Relaxed surfaces of MnPd7 (Fm-3m)

Miller indices refer to the conventional cell with roughly a = 7.9 Å. A slab's termination, or an adsorbate's site, needn't be the most stable one. Unless it was free, the lattice is the bulk crystal's, which may come from another functional.

A (111) slab (2 Mn and 14 Pd atoms, net moment 12.3 μB), relaxed in RPBE with the first 8 atoms held:
16
Lattice="5.6229 0 0 -2.8114 4.8695 0 0 0 21.1666" pbc="T T F"
Pd 1.392 0.804 5.92
Pd 4.231 0.804 5.92
Pd 0 3.246 5.883
Pd 2.811 3.262 5.92
Mn 0 0 8.186
Pd 2.811 0 8.186
Pd -1.406 2.435 8.186
Pd 1.406 2.435 8.186
Pd 0 1.62 10.466
Pd 2.811 1.623 10.478
Pd -1.409 4.06 10.466
Pd 1.409 4.06 10.466
Mn 0 3.246 12.676
Pd 1.41 0.814 12.774
Pd 4.213 0.814 12.774
Pd 2.811 3.242 12.774

A (111) slab (2 Mn and 14 Pd atoms, net moment 12.2 μB), relaxed in RPBE with the first 8 atoms held:
16
Lattice="5.6229 0 0 -2.8114 4.8695 0 0 0 21.1666" pbc="T T F"
Pd 1.41 0.814 5.882
Pd 4.213 0.814 5.882
Pd 2.811 3.241 5.882
Mn 0 3.246 5.974
Pd 0 1.623 8.186
Pd 2.811 1.623 8.186
Pd -1.406 4.058 8.186
Pd 1.406 4.058 8.186
Mn 0 0 10.536
Pd 2.811 0 10.46
Pd -1.406 2.435 10.46
Pd 1.406 2.435 10.46
Pd 1.397 0.807 12.746
Pd 4.226 0.807 12.746
Pd 2.811 3.257 12.746
Pd 0 3.246 12.762

A (111) slab with S added as an adsorbate (6 Mn, 42 Pd and 1 S atoms, net moment 34 μB), relaxed in RPBE with the first 24 atoms held:
49
Lattice="0 9.7391 0 -8.4343 4.8695 0 0 0 21.1666" pbc="T T F"
Pd -1.41 0.814 5.882
Pd -2.811 3.241 5.882
Pd -7.024 5.684 5.882
Pd -4.222 5.684 5.882
Pd -1.401 5.684 5.882
Pd -5.623 8.111 5.882
Pd 0 8.111 5.882
Pd -7.033 10.553 5.882
Pd -4.213 10.553 5.882
Mn -5.623 3.246 5.974
Mn 0 3.246 5.974
Mn -2.811 8.116 5.974
Pd -2.811 1.623 8.186
Pd 0 1.623 8.186
Pd -7.029 4.058 8.186
Pd -4.217 4.058 8.186
Pd -1.406 4.058 8.186
Pd -5.623 6.493 8.186
Pd -2.811 6.493 8.186
Pd 0 6.493 8.186
Pd -7.029 8.927 8.186
Pd -4.217 8.927 8.186
Pd -1.406 8.927 8.186
Pd -5.623 11.362 8.186
Mn -0.009 0.006 10.537
Pd -1.415 2.441 10.476
Pd -4.213 2.452 10.484
Pd -5.633 4.876 10.463
Mn -2.832 4.881 10.534
Pd -0.01 4.875 10.476
Pd -7.045 7.314 10.486
Pd -4.228 7.31 10.463
Pd -1.418 7.292 10.484
Mn -5.633 9.743 10.537
Pd -2.816 9.741 10.462
Pd -7.033 12.177 10.462
Pd -4.241 10.53 12.749
Pd -8.429 13.016 12.749
Pd -2.89 3.209 12.814
Pd -7.029 5.668 12.751
Pd -4.232 5.69 12.756
Pd -1.413 5.768 12.814
Pd -8.383 8.086 12.827
Pd -5.612 8.123 12.751
Pd -2.822 8.138 12.761
Pd -1.4 10.52 12.758
Pd -6.999 10.561 12.758
Pd -5.647 12.984 12.761
S -1.426 4.07 14.304

A (111) slab with S added as an adsorbate (6 Mn, 42 Pd and 1 S atoms, net moment 34.3 μB), relaxed in RPBE with the first 24 atoms held:
49
Lattice="0 9.7391 0 -8.4343 4.8695 0 0 0 21.1666" pbc="T T F"
Pd -1.392 0.804 5.92
Pd -5.623 3.246 5.883
Pd 0 3.246 5.883
Pd -2.811 3.262 5.92
Pd -7.042 5.673 5.92
Pd -4.204 5.673 5.92
Pd -1.419 5.673 5.92
Pd -5.623 8.132 5.92
Pd -2.811 8.116 5.883
Pd 0 8.132 5.92
Pd -7.015 10.543 5.92
Pd -4.231 10.543 5.92
Mn 0 0 8.186
Pd -4.217 2.435 8.186
Pd -1.406 2.435 8.186
Pd -5.623 4.87 8.186
Mn -2.811 4.87 8.186
Pd 0 4.87 8.186
Pd -7.029 7.304 8.186
Pd -4.217 7.304 8.186
Pd -1.406 7.304 8.186
Mn -5.623 9.739 8.186
Pd -2.811 9.739 8.186
Pd -7.029 12.174 8.186
Pd -2.816 1.628 10.481
Pd -0.001 1.618 10.474
Pd -7.033 4.06 10.474
Pd -4.226 4.067 10.491
Pd -1.412 4.06 10.472
Pd -5.626 6.491 10.483
Pd -2.812 6.492 10.477
Pd -7.025 8.915 10.491
Pd -4.218 8.928 10.477
Pd -1.411 8.925 10.476
Pd -8.433 11.356 10.481
Pd -5.624 11.356 10.472
Mn -0.02 3.25 12.692
Mn -2.757 8.147 12.746
Mn -5.63 12.967 12.692
Pd -1.401 0.815 12.775
Pd -2.798 3.216 12.778
Pd -4.201 5.605 12.816
Pd -7.036 5.677 12.792
Pd -1.388 5.677 12.787
Pd -5.681 8.168 12.816
Pd -7.048 10.577 12.778
Pd -4.212 10.568 12.787
Pd -8.429 12.988 12.775
S -4.213 7.307 14.36

A (111) slab with S added as an adsorbate (6 Mn, 42 Pd and 1 S atoms, net moment 34.3 μB), relaxed in RPBE with the first 24 atoms held:
49
Lattice="0 9.7391 0 -8.4343 4.8695 0 0 0 21.1666" pbc="T T F"
Pd -1.392 0.804 5.92
Pd -5.623 3.246 5.883
Pd 0 3.246 5.883
Pd -2.811 3.262 5.92
Pd -7.042 5.673 5.92
Pd -4.204 5.673 5.92
Pd -1.419 5.673 5.92
Pd -5.623 8.132 5.92
Pd -2.811 8.116 5.883
Pd 0 8.132 5.92
Pd -7.015 10.543 5.92
Pd -4.231 10.543 5.92
Mn 0 0 8.186
Pd -4.217 2.435 8.186
Pd -1.406 2.435 8.186
Pd -5.623 4.87 8.186
Mn -2.811 4.87 8.186
Pd 0 4.87 8.186
Pd -7.029 7.304 8.186
Pd -4.217 7.304 8.186
Pd -1.406 7.304 8.186
Mn -5.623 9.739 8.186
Pd -2.811 9.739 8.186
Pd -7.029 12.174 8.186
Pd -2.81 1.623 10.48
Pd -7.034 4.061 10.472
Pd -4.222 4.057 10.479
Pd -1.409 4.059 10.47
Pd -8.427 6.493 10.488
Pd -5.626 6.498 10.489
Pd -2.815 6.487 10.47
Pd -0.006 6.493 10.489
Pd -7.026 8.933 10.47
Pd -4.22 8.93 10.47
Pd -1.402 8.921 10.488
Pd -5.624 11.367 10.479
Mn -5.547 3.202 12.742
Mn -0.003 3.262 12.691
Mn -2.827 8.111 12.691
Pd -1.433 0.827 12.776
Pd -2.802 3.241 12.778
Pd -7.018 5.734 12.826
Pd -4.201 5.703 12.779
Pd -1.411 5.666 12.782
Pd -5.613 8.127 12.782
Pd -0.041 8.08 12.826
Pd -7.039 10.526 12.779
Pd -4.207 10.545 12.778
S -6.98 4.03 14.367
